Relaxed structures from a DFT study of these cases:
- an N dangling bond (backed by three Ga) with O in place of the N near the interface of Si3N4 on the polar faces of GaN
- an N dangling bond (backed by three Ga) near the interface of Si3N4 on the polar faces of GaN

They can include metastable forms and reference structures, such as a clean host or a free molecule. Learned potentials proposed many of the starting structures, and made any amorphous part.

A periodic cell (Ga75H20N145OSi50, charge +1, net moment 1 μB), relaxed in HSE06:
291
Lattice="11.4786 0 0 -0.4415 11.4701 0 -0.2932 -0.2245 23.9293" pbc="T T T"
N 10.159 1.232 0.437
N 0.017 6.623 0.542
N 9.186 4.415 0.684
N 1.683 0.425 0.844
N 6.996 1.957 0.808
N 3.839 2.711 0.827
N 0.76 3.561 0.831
N 6.143 4.984 0.755
N 2.175 8.851 0.814
N 10.522 9.615 0.768
N 4.308 11.08 0.765
N 5.284 8.064 0.861
N 3.042 5.771 1.036
O 8.308 7.31 1.034
N 7.429 10.379 0.987
Ga 8.742 2.487 1.25
Ga 10.11 7.83 1.329
Ga 9.233 10.968 1.309
Ga 6.538 0.254 1.434
Ga 3.378 0.879 1.442
Ga 0.391 1.661 1.354
Ga 5.697 3.158 1.406
Ga 10.944 4.862 1.423
Ga 4.847 6.272 1.431
Ga 1.694 7.092 1.4
Ga 0.828 10.178 1.376
Ga 2.546 3.969 1.497
Ga 7.857 5.531 1.482
Ga 7.024 8.599 1.518
Ga 3.93 9.337 1.477
N 0.356 1.734 3.329
N 8.799 2.495 3.264
N 10.966 4.821 3.338
N 1.696 7.073 3.344
N 10.107 7.834 3.294
N 0.814 10.108 3.347
N 9.221 10.928 3.286
N 6.536 0.182 3.386
N 3.474 0.938 3.391
N 5.65 3.25 3.361
N 2.569 3.999 3.407
N 7.867 5.529 3.39
N 4.8 6.301 3.365
N 7.001 8.596 3.428
N 3.911 9.351 3.392
Ga 1.681 0.439 3.983
Ga 10.09 1.224 3.992
Ga 7.015 1.98 3.954
Ga 3.908 2.714 4.035
Ga 0.789 3.495 4.011
Ga 9.209 4.249 3.994
Ga 6.101 5.007 4.031
Ga 3.02 5.795 4.015
Ga -0.067 6.589 4.022
Ga 8.349 7.324 4.005
Ga 2.127 8.864 4.023
Ga 10.529 9.636 3.972
Ga 7.457 10.412 3.998
Ga 4.348 11.149 4.05
Ga 5.234 8.083 4.051
N 10.092 1.213 5.95
N 7.006 1.978 5.922
N 9.215 4.264 5.935
N 8.342 7.335 5.944
N 10.528 9.636 5.927
N 7.453 10.401 5.946
N 1.687 0.446 5.951
N 3.9 2.733 5.974
N 0.81 3.502 5.953
N 6.109 5.024 5.959
N 3.021 5.796 5.951
N -0.065 6.574 5.957
N 5.227 8.083 5.976
N 2.131 8.863 5.96
N 4.343 11.148 5.987
Ga 6.561 0.197 6.598
Ga 3.445 0.952 6.623
Ga 0.378 1.718 6.627
Ga 8.761 2.481 6.59
Ga 5.673 3.231 6.598
Ga 2.576 4.01 6.612
Ga 10.979 4.78 6.599
Ga 7.884 5.546 6.566
Ga 4.786 6.293 6.611
Ga 1.708 7.079 6.604
Ga 10.099 7.87 6.603
Ga 7.006 8.615 6.577
Ga 3.896 9.361 6.612
Ga 0.806 10.141 6.621
Ga 9.214 10.9 6.609
N 8.758 2.489 8.537
N 5.667 3.229 8.542
N 10.992 4.784 8.543
N 7.879 5.558 8.498
N 4.788 6.281 8.548
N 1.716 7.08 8.536
N 10.108 7.895 8.547
N 6.996 8.619 8.516
N 3.892 9.347 8.546
N 6.548 0.186 8.555
N 3.446 0.957 8.572
N 0.389 1.72 8.592
N 2.578 4.011 8.559
N 0.816 10.139 8.585
N 9.214 10.9 8.566
Ga 9.204 4.293 9.133
Ga -0.056 6.594 9.146
Ga 8.333 7.346 9.126
Ga 5.235 8.075 9.147
Ga 10.086 1.219 9.197
Ga 6.993 1.97 9.192
Ga 3.898 2.741 9.222
Ga 0.833 3.506 9.247
Ga 6.128 5.009 9.164
Ga 3.013 5.793 9.208
Ga 2.134 8.852 9.226
Ga 7.443 10.389 9.192
Ga 4.32 11.132 9.179
Ga 1.706 0.433 9.283
Ga 10.545 9.671 9.287
N 8.344 7.37 11.037
N 10.064 1.237 11.135
N 9.2 4.334 11.054
N 6.142 4.976 11.111
N 3.006 5.797 11.149
N -0.06 6.628 11.062
N 5.247 8.039 11.08
N 4.281 11.083 11.113
N 6.993 1.956 11.156
N 3.896 2.75 11.172
N 0.829 3.524 11.237
N 2.146 8.826 11.18
N 7.429 10.388 11.159
N 1.716 0.419 11.257
N 10.553 9.735 11.316
Ga 6.476 0.152 11.721
Ga 8.775 2.559 11.703
Ga 10.961 4.861 11.66
Ga 7.873 5.616 11.722
Ga 4.799 6.244 11.712
Ga 10.09 7.89 11.738
Ga 7 8.579 11.71
Ga 0.354 1.706 11.848
Ga 5.666 3.209 11.779
Ga 1.674 7.046 11.824
Ga 3.932 9.273 11.753
Ga 3.488 0.954 11.863
Ga 2.606 4.046 11.929
Ga 9.128 10.996 11.868
Ga 0.928 10.098 12.01
H 3.731 1.102 13.444
H 0.218 1.518 13.392
N 6.111 0.011 13.555
N 8.95 2.946 13.554
N 10.8 5.193 13.593
N 8.087 5.766 13.635
N 5.018 6.088 13.606
N 9.994 7.809 13.634
N 6.984 8.268 13.599
N 1.398 7.127 13.745
N 4.058 8.67 13.744
N 2.949 4.273 13.806
N 9.03 -0.004 13.941
N 5.577 3.123 13.876
H -0.013 4.531 14.016
N 1.565 9.811 13.962
H 6.547 3.379 14.093
Si 9.158 4.567 14.085
H 4.266 9.603 14.128
Si 8.401 7.407 14.156
Si 5.496 7.597 14.198
Si -0.22 6.831 14.272
Si 4.553 4.638 14.364
H 0.455 2.657 14.476
Si 2.382 8.335 14.484
H 9.326 10.97 14.491
Si 5.617 1.336 14.591
Si 6.965 11.178 14.625
Si 8.846 1.714 14.719
N 0.558 3.398 15.171
N 7.267 1.371 15.293
Si 2.179 3.911 15.28
Si 0.901 10.596 15.259
N 1.53 0.803 15.516
N 10.678 10.648 15.684
N 9.209 4.322 15.751
N 4.665 0.469 15.908
N 10.107 1.837 15.917
N 3.371 2.744 15.857
N 5.695 7.643 15.909
N 8.47 7.849 15.864
N 6.593 10.171 15.929
N -0.39 6.784 16.023
N 4.704 4.832 16.095
Si 10.618 3.461 16.184
N 2.808 8.042 16.175
Si -0.091 0.805 16.285
Si 3.029 1.181 16.285
H 9.038 5.108 16.362
N 1.95 5.254 16.414
Si 7.04 8.583 16.44
Si 9.806 7.581 16.907
Si 4.38 7.93 16.902
N 1.291 10.027 16.899
Si 5.277 10.866 16.916
Si 4.537 3.342 16.989
H 6.414 2.05 17.064
Si 3.447 5.396 17.208
Si 0.494 5.752 17.162
Si -0.36 10.197 17.303
N 4.251 9.579 17.526
N 11.068 4.219 17.627
Si 2.517 9.166 17.597
N 5.694 2.356 17.723
N 2.598 1.359 17.933
H 6.808 6.067 17.887
N 10.308 8.913 17.947
N -0.137 0.316 18.008
N 9.403 6.437 18.109
N 4.064 6.702 18.106
N 6.854 0.121 18.17
N 3.508 4.008 18.215
N 7.091 8.766 18.156
H 2.041 0.622 18.337
H 8.763 2.151 18.645
N 0.607 6.745 18.6
Si 7.938 6.009 18.83
Si 2.676 2.735 18.94
Si 7.376 10.362 18.87
Si 5.917 1.277 19.146
N 9.654 2.215 19.128
Si 10.071 3.897 19.064
N 2.115 8.851 19.335
Si 10.368 0.688 19.415
N 8.366 4.438 19.36
Si 10.57 6.522 19.391
N 8.982 10.677 19.499
Si 10.11 9.299 19.648
Si 6.511 8.133 19.723
Si 4.284 6.289 19.821
N 4.984 -0.056 19.949
Si 1.611 7.272 19.935
N 1.301 3.039 19.97
N 3.799 2.308 20.144
N 10.94 4.985 20.101
N 5.434 4.914 20.196
N 2.574 5.87 20.284
N 7.506 6.879 20.283
N 9.903 7.778 20.34
N 4.902 7.933 20.271
N 6.641 9.767 20.31
N 6.391 2.485 20.367
Si 7.114 4.045 20.437
N 2.145 0.323 20.507
Si 1.142 4.668 20.612
N -0.019 9.893 20.594
Si 1.723 10.068 20.572
Si 3.778 0.738 20.794
Si 4.894 3.373 20.755
Si 4.793 9.749 20.79
Si 1.136 1.605 21.045
N 10.995 0.946 21.138
H -0.377 10.701 21.115
Si 8.693 7.409 21.508
H 0.161 8.231 21.508
N 0.707 7.372 21.564
N 3.148 9.89 21.664
Si 7.278 10.127 21.896
N 8.363 0.321 22.13
N 7.371 4.3 22.178
N 0.807 4.844 22.345
N 8.245 8.815 22.32
H 7.555 0.876 22.427
N 4.514 3.646 22.424
N 9.549 6.039 22.379
N 5.543 10.159 22.393
N 4.082 0.939 22.473
Si 9.809 1.27 22.485
N 1.678 2.305 22.537
N 10.13 3.048 22.531
H 5.485 6.124 22.574
Si -0.172 6.239 22.625
Si 8.974 4.414 22.836
Si 5.803 4.724 22.92
Si 4.062 10.826 22.939
Si 3.429 2.4 23.027
Si 0.38 3.354 23.032
H 1.925 8.625 23.722
H 10.13 9.379 23.678
H 5.032 7.893 23.772
H 6.983 10.051 23.925
